Relaxed structures: AgAlSiSe4

In AgAlSiSe4, one Ag atom in 5 was replaced by Mn, Zn or Hg. All runs used one cell of 35 atoms, in which the atoms and the lattice relaxed.

Mn substituting for Ag in AgAlSiSe4 (I-4), 1 in 5, spin-polarized, relaxed in r2SCAN:
{"group": "I-4", "cell": {"a": 12.912, "c": 10.332}, "sites": [["Ag", "8g", 0.0987, 0.3013, 0.4963], ["Al", "2d", 0, 0.5, 0.75], ["Al", "8g", 0.1017, 0.8023, 0.2506], ["Mn", "2a", 0, 0, 0], ["Se", "8g", 0.0353, 0.6574, 0.8667], ["Se", "8g", 0.0407, 0.1365, 0.6321], ["Se", "8g", 0.054, 0.158, 0.1291], ["Se", "8g", 0.0677, 0.642, 0.3625], ["Se", "8g", 0.2352, 0.2591, 0.8645], ["Si", "2b", 0, 0, 0.5], ["Si", "8g", 0.1001, 0.2989, 0.9994]]}

Mn substituting for Ag in AgAlSiSe4 (I-4), 1 in 5, spin-polarized, relaxed in PBEsol:
{"group": "I-4", "cell": {"a": 12.602, "c": 10.373}, "sites": [["Ag", "8g", 0.0985, 0.6989, 0.5031], ["Al", "2c", 0, 0.5, 0.25], ["Al", "8g", 0.1014, 0.1978, 0.7498], ["Mn", "2a", 0, 0, 0], ["Se", "8g", 0.036, 0.86, 0.3654], ["Se", "8g", 0.039, 0.338, 0.1354], ["Se", "8g", 0.0582, 0.8464, 0.8704], ["Se", "8g", 0.064, 0.3625, 0.6392], ["Se", "8g", 0.2364, 0.2606, 0.3623], ["Si", "2b", 0, 0, 0.5], ["Si", "8g", 0.1004, 0.7012, 0.0009]]}

Mn substituting for Ag in AgAlSiSe4 (I-4), 1 in 5, spin-polarized, relaxed in r2SCAN+rVV10:
{"group": "I-4", "cell": {"a": 12.791, "c": 10.285}, "sites": [["Ag", "8g", 0.0988, 0.3012, 0.4964], ["Al", "2d", 0, 0.5, 0.75], ["Al", "8g", 0.1016, 0.8021, 0.2506], ["Mn", "2a", 0, 0, 0], ["Se", "8g", 0.0365, 0.6593, 0.8654], ["Se", "8g", 0.0389, 0.1375, 0.6335], ["Se", "8g", 0.056, 0.1571, 0.1301], ["Se", "8g", 0.0664, 0.6401, 0.3615], ["Se", "8g", 0.2365, 0.2611, 0.863], ["Si", "2b", 0, 0, 0.5], ["Si", "8g", 0.1003, 0.299, 0.9992]]}

Zn substituting for Ag in AgAlSiSe4 (I-4), 1 in 5, relaxed in r2SCAN:
{"group": "I-4", "cell": {"a": 13.006, "c": 10.266}, "sites": [["Ag", "8g", 0.0998, 0.3001, 0.4949], ["Al", "2d", 0, 0.5, 0.75], ["Al", "8g", 0.1021, 0.8024, 0.2523], ["Se", "8g", 0.0364, 0.6566, 0.8662], ["Se", "8g", 0.0405, 0.1362, 0.6321], ["Se", "8g", 0.0517, 0.1589, 0.1271], ["Se", "8g", 0.0669, 0.6435, 0.3634], ["Se", "8g", 0.234, 0.2585, 0.864], ["Si", "2b", 0, 0, 0.5], ["Si", "8g", 0.0992, 0.3, 0.9984], ["Zn", "2a", 0, 0, 0]]}

Zn substituting for Ag in AgAlSiSe4 (I-4), 1 in 5, relaxed in PBEsol:
{"group": "I-4", "cell": {"a": 12.625, "c": 10.386}, "sites": [["Ag", "8g", 0.0985, 0.3012, 0.5037], ["Al", "2c", 0, 0.5, 0.25], ["Al", "8g", 0.1025, 0.8017, 0.7471], ["Se", "8g", 0.0358, 0.1404, 0.3656], ["Se", "8g", 0.0404, 0.6621, 0.1371], ["Se", "8g", 0.0568, 0.1549, 0.8697], ["Se", "8g", 0.0639, 0.637, 0.6391], ["Se", "8g", 0.2369, 0.7396, 0.3618], ["Si", "2b", 0, 0, 0.5], ["Si", "8g", 0.0997, 0.2995, 0.003], ["Zn", "2a", 0, 0, 0]]}

Zn substituting for Ag in AgAlSiSe4 (I-4), 1 in 5, relaxed in r2SCAN+rVV10:
{"group": "I-4", "cell": {"a": 12.79, "c": 10.3}, "sites": [["Ag", "8g", 0.0988, 0.3015, 0.4953], ["Al", "2d", 0, 0.5, 0.75], ["Al", "8g", 0.1025, 0.8024, 0.2526], ["Se", "8g", 0.0377, 0.6597, 0.864], ["Se", "8g", 0.0381, 0.1381, 0.6331], ["Se", "8g", 0.0541, 0.1562, 0.1286], ["Se", "8g", 0.0666, 0.64, 0.3613], ["Se", "8g", 0.2367, 0.261, 0.8623], ["Si", "2b", 0, 0, 0.5], ["Si", "8g", 0.0997, 0.2994, 0.9974], ["Zn", "2a", 0, 0, 0]]}

Hg substituting for Ag in AgAlSiSe4 (I-4), 1 in 5, relaxed in r2SCAN:
{"group": "I-4", "cell": {"a": 13.29, "c": 10.022}, "sites": [["Ag", "8g", 0.1036, 0.297, 0.5019], ["Al", "2d", 0, 0.5, 0.75], ["Al", "8g", 0.0995, 0.7989, 0.2513], ["Hg", "2a", 0, 0, 0], ["Se", "8g", 0.0336, 0.6553, 0.8658], ["Se", "8g", 0.0444, 0.1319, 0.6355], ["Se", "8g", 0.0602, 0.1757, 0.142], ["Se", "8g", 0.0624, 0.6464, 0.37], ["Se", "8g", 0.2318, 0.2555, 0.8654], ["Si", "2b", 0, 0, 0.5], ["Si", "8g", 0.1, 0.304, 0.9998]]}

Hg substituting for Ag in AgAlSiSe4 (I-4), 1 in 5, relaxed in PBEsol:
{"group": "I-4", "cell": {"a": 12.934, "c": 10.137}, "sites": [["Ag", "8g", 0.1036, 0.297, 0.502], ["Al", "2d", 0, 0.5, 0.75], ["Al", "8g", 0.1002, 0.7987, 0.2518], ["Hg", "2a", 0, 0, 0], ["Se", "8g", 0.038, 0.6597, 0.8639], ["Se", "8g", 0.0399, 0.1361, 0.6371], ["Se", "8g", 0.0581, 0.6417, 0.3675], ["Se", "8g", 0.0639, 0.1718, 0.1431], ["Se", "8g", 0.2359, 0.2606, 0.8636], ["Si", "2b", 0, 0, 0.5], ["Si", "8g", 0.0997, 0.3044, 0.9997]]}

Hg substituting for Ag in AgAlSiSe4 (I-4), 1 in 5, relaxed in r2SCAN+rVV10:
{"group": "I-4", "cell": {"a": 13.165, "c": 9.962}, "sites": [["Ag", "8g", 0.1037, 0.2969, 0.5022], ["Al", "2d", 0, 0.5, 0.75], ["Al", "8g", 0.0996, 0.799, 0.2513], ["Hg", "2a", 0, 0, 0], ["Se", "8g", 0.0349, 0.6573, 0.8644], ["Se", "8g", 0.0423, 0.1332, 0.637], ["Se", "8g", 0.061, 0.6445, 0.3683], ["Se", "8g", 0.0619, 0.1744, 0.1433], ["Se", "8g", 0.2329, 0.2576, 0.8641], ["Si", "2b", 0, 0, 0.5], ["Si", "8g", 0.0998, 0.304, 0]]}
